Relaxed structures: P42/mmc PtS(101) on I4/mmm Ca4P2O(001)

4 cells of PtS(101) on 5 of Ca4P2O(001), with [12-1] along [2-10]; the film is strained by +1.9% and +0.7% in the plane and −1.3% along its normal. The learned potential PET-MAD placed the film on the substrate, for up to three pairs of terminations. DFT then relaxed up to 6 Å on each side of the interface, with the rest of the substrate held and the rest of the film rigid, and the same atoms of each slab alone.

The strained slab of P42/mmc PtS(101) alone (64 Pt and 64 S atoms), relaxed in r2SCAN+rVV10:
128
Lattice="4.4829 8.9659 0 -8.9659 4.4829 0 0 0 35.84" pbc="T T F"
S -3.945 2.013 6.841
S -5.066 5.375 6.841
S 1.659 7.617 6.841
S -6.187 8.738 6.841
Pt 0.776 3.586 7.58
Pt -3.276 4.104 7.611
Pt -7.069 4.707 7.58
Pt -0.345 6.948 7.58
Pt -4.397 7.466 7.611
Pt 2.328 9.708 7.611
Pt -1.465 10.31 7.58
Pt -5.517 10.829 7.611
S -1.387 2.866 8.183
S -2.508 6.228 8.183
S 4.217 8.469 8.183
S -3.628 9.59 8.183
S 1.169 3.712 9.76
S -6.676 4.833 9.76
S 0.048 7.074 9.76
S -1.073 10.437 9.76
Pt -4.823 3.583 10.388
Pt 1.901 5.824 10.388
Pt -5.944 6.945 10.388
Pt 0.781 9.187 10.388
Pt -0.916 3.016 10.451
Pt -2.037 6.379 10.451
Pt -3.157 9.741 10.451
Pt -4.278 13.103 10.451
S -3.01 2.319 11.164
S -4.131 5.681 11.164
S 2.594 7.922 11.164
S -5.251 9.043 11.164
S -0.504 3.145 12.728
S -8.35 4.266 12.728
S -1.625 6.507 12.728
S -2.746 9.869 12.728
Pt -2.599 2.45 13.446
Pt 0.204 5.246 13.447
Pt -3.72 5.812 13.446
Pt -7.641 6.367 13.447
Pt 3.004 8.054 13.446
Pt -0.917 8.608 13.447
Pt -4.841 9.175 13.446
Pt -2.038 11.97 13.447
S -5.814 5.109 14.166
S 0.911 7.351 14.166
S -6.934 8.471 14.166
S -0.21 10.713 14.166
S -2.144 2.598 15.713
S -3.265 5.96 15.713
S 3.459 8.202 15.713
S -4.386 9.322 15.713
Pt -0.315 1.337 16.432
Pt -1.436 4.699 16.432
Pt -5.36 5.266 16.431
Pt 1.364 7.507 16.431
Pt -2.557 8.061 16.432
Pt -6.481 8.628 16.431
Pt 0.244 10.869 16.431
Pt -3.677 11.424 16.432
S 0.392 3.442 17.15
S -7.453 4.562 17.15
S -0.729 6.804 17.15
S -1.85 10.166 17.15
S -3.784 2.051 18.698
S -4.905 5.414 18.698
S 1.819 7.655 18.698
S -6.026 8.776 18.698
Pt 0.845 3.598 19.415
Pt -3.076 4.152 19.416
Pt -7 4.719 19.415
Pt -0.276 6.96 19.415
Pt -4.197 7.515 19.416
Pt 2.528 9.756 19.416
Pt -1.396 10.323 19.415
Pt -5.317 10.877 19.416
S -1.248 2.895 20.135
S -2.369 6.257 20.135
S -3.49 9.62 20.135
S -4.61 12.982 20.135
S 1.3 3.746 21.682
S -6.545 4.867 21.682
S 0.179 7.108 21.682
S -0.941 10.471 21.682
Pt -0.795 3.052 22.4
Pt -4.716 3.606 22.401
Pt 2.009 5.847 22.401
Pt -1.915 6.414 22.4
Pt -5.837 6.968 22.401
Pt 0.888 9.21 22.401
Pt -3.036 9.776 22.4
Pt -4.157 13.138 22.4
S -2.888 2.348 23.119
S -4.009 5.711 23.119
S 2.715 7.952 23.119
S -5.13 9.073 23.119
S -0.37 3.196 24.666
S -8.215 4.316 24.666
S -1.49 6.558 24.666
S -2.611 9.92 24.666
Pt -2.459 2.498 25.386
Pt 0.339 5.298 25.375
Pt -3.579 5.861 25.386
Pt -7.506 6.419 25.375
Pt 3.145 8.102 25.386
Pt -0.782 8.661 25.375
Pt -4.7 9.223 25.386
Pt -1.903 12.023 25.375
S -5.677 5.162 26.052
S 1.048 7.403 26.052
S -6.798 8.524 26.052
S -0.073 10.765 26.052
S -2.037 2.646 27.668
S -3.158 6.008 27.668
S 3.566 8.249 27.668
S -4.279 9.37 27.668
Pt -0.169 1.399 28.278
Pt -1.289 4.761 28.278
Pt -5.308 5.287 28.258
Pt 1.416 7.528 28.258
Pt -2.41 8.124 28.278
Pt -6.429 8.649 28.258
Pt 0.295 10.891 28.258
Pt -3.531 11.486 28.278
S 0.519 3.497 29.014
S -7.326 4.617 29.014
S -0.602 6.859 29.014
S -1.723 10.221 29.014
